Relaxed surfaces of VTiMg3N5 (P21)

Miller indices refer to the conventional cell with roughly a = 5.7 Å, b = 5.2 Å, c = 8.8 Å, beta = 109.4°. A slab's termination, or an adsorbate's site, needn't be the most stable one. Unless it was free, the lattice is the bulk crystal's, which may come from another functional.

A (101) slab (18 Mg, 30 N, 6 Ti and 6 V atoms), relaxed in r2SCAN:
60
Lattice="5.0963 0 0 0 12.0026 0 0 0 26.2708" pbc="T T F"
N 0.516 2.554 7.449
Mg 2.503 2.303 7.563
Mg 5.065 0.711 7.998
N 3.057 0.403 8.057
Mg 2.554 5.535 8.329
N 0.542 5.544 8.367
V 5.092 3.747 8.647
N 3.301 3.757 8.65
N 0.761 8.722 8.873
Ti 2.567 8.856 8.886
Ti 0.077 6.998 9.428
N 3.215 7.163 9.364
N 0.772 11.949 9.663
V 2.519 11.957 9.651
N 3.067 10.183 10.107
N 0.508 3.268 10.312
Mg 0.09 10.131 10.251
Mg 2.605 3.225 10.505
N 3.056 1.192 10.962
Mg 0.083 1.383 10.962
N 0.505 6.693 11.302
Mg 2.624 6.53 11.356
Mg 0.07 4.66 11.763
N 3.063 4.615 12
Mg 2.626 9.716 12.11
N 0.523 9.647 12.262
N 3.338 7.904 12.666
V 5.079 7.887 12.657
Ti 2.589 0.906 12.812
N 0.681 0.788 12.868
N 3.23 11.215 13.403
Ti 0.041 11.097 13.459
N 0.79 4.099 13.605
V 2.531 4.116 13.614
N 3.071 2.356 14.009
Mg 0.078 2.286 14.161
N 0.515 7.388 14.271
Mg 2.618 7.343 14.508
Mg 0.076 5.472 14.915
N 3.053 5.31 14.968
Mg 2.631 10.62 15.309
N 0.508 10.811 15.309
Mg 0.057 8.778 15.766
Mg 2.638 1.872 16.019
N 3.056 8.734 15.959
N 0.519 1.82 16.164
V 5.067 0.045 16.62
N 3.32 0.053 16.608
Ti 2.625 5.005 16.843
N 0.666 4.84 16.906
Ti 0.019 3.147 17.384
N 3.309 3.281 17.398
N 0.753 8.246 17.621
V 2.544 8.256 17.624
Mg 0.006 6.467 17.942
N 3.09 6.459 17.904
N 0.509 11.599 18.214
Mg 2.517 11.292 18.273
Mg 5.051 9.7 18.708
N 3.064 9.449 18.822

A (10-1) slab (12 Mg, 20 N, 4 Ti and 4 V atoms), relaxed in r2SCAN with the first 16 atoms held:
40
Lattice="5.0963 0 0 0 8.801 0 0 0 24.7209" pbc="T T F"
Mg 0.076 6.977 10.545
N 3.063 7.177 10.539
Mg 2.624 5.151 10.946
N 0.515 4.951 10.951
N 3.056 1.163 11.7
Mg 0.056 1.377 11.664
N 0.782 8.289 11.933
V 2.523 8.297 11.951
Ti 0.032 4.476 12.77
N 3.218 4.568 12.855
Mg 2.617 2.577 13.149
N 0.499 2.673 13.281
N 3.047 7.63 13.63
Mg 0.069 7.726 13.762
N 0.67 5.735 14.056
Ti 2.58 5.827 14.141
N 3.298 6.374 7.331
Ti 0.021 6.283 7.376
N 0.536 4.569 7.911
Mg 2.582 4.577 7.882
N 3.052 0.6 8.33
Mg 5.066 0.705 8.493
N 0.63 7.566 8.571
Ti 2.625 7.7 8.665
V 5.079 3.837 9.538
N 3.327 3.827 9.551
Mg 2.6 1.921 9.817
N 0.519 2.179 9.78
N 3.304 2.008 14.974
V 5.07 2.019 15.001
Mg 2.575 0.155 15.225
N 0.518 0.297 15.231
Mg 0.084 5.087 16.01
N 3.06 5.315 16.011
Mg 2.505 3.313 16.195
N 0.507 3.121 16.267
Mg 0.002 8.209 16.922
N 3.046 8.054 17.064
V 2.515 6.472 17.331
N 0.814 6.435 17.429

A (10-2) slab (18 Mg, 30 N, 6 Ti and 6 V atoms), relaxed in r2SCAN with the first 24 atoms held:
60
Lattice="5.0963 0 0 0 11.9285 0 0 0 26.463" pbc="T T F"
N 3.047 5.88 10.954
Mg 0.069 5.905 11.114
N 0.515 0.622 11.349
Mg 2.624 0.802 11.436
Mg 0.076 2.612 11.908
N 3.063 2.792 11.994
Mg 2.617 9.437 12.229
N 0.499 9.463 12.389
Ti 0.032 11.301 12.754
N 3.218 11.344 12.871
Mg 2.604 6.3 12.983
N 0.508 6.506 13.048
N 3.33 8.104 13.602
V 5.071 8.105 13.583
N 0.782 3.15 13.741
V 2.523 3.149 13.76
N 3.056 4.748 14.294
Mg 0.056 4.954 14.36
N 0.67 11.838 14.472
Ti 2.58 11.881 14.588
N 3.047 1.791 14.954
Mg 0.069 1.817 15.114
N 0.515 8.462 15.349
Mg 2.624 8.642 15.435
N 0.505 4.768 7.459
Mg 2.506 5.017 7.6
Mg 5.072 6.624 8.024
N 3.068 6.89 8.102
N 0.523 1.635 8.429
Mg 2.54 1.691 8.432
Ti 0.033 3.504 8.7
N 3.181 3.544 8.844
Mg 2.544 10.398 9.141
N 0.534 10.633 9.064
V 5.079 0.275 9.523
N 3.295 0.263 9.569
V 2.526 7.264 9.734
N 0.761 7.263 9.75
N 3.076 8.882 10.327
Mg 0.036 9.063 10.304
N 0.668 4.008 10.499
Ti 2.558 4.071 10.575
Mg 0.076 10.454 15.864
N 3.053 10.612 16.017
Mg 2.623 5.337 16.203
N 0.511 5.374 16.369
Ti 0.053 7.212 16.731
N 3.224 7.245 16.878
Mg 2.606 2.221 17.008
N 0.519 2.422 17.087
V 5.047 4.04 17.492
N 3.374 4.047 17.621
N 0.743 10.962 17.763
V 2.526 10.965 17.77
Mg 5.053 0.805 18.139
N 3.053 0.604 18.234
N 0.729 7.677 18.471
Ti 2.579 7.77 18.544
Mg 0.008 9.512 18.861
N 3.067 9.51 18.887
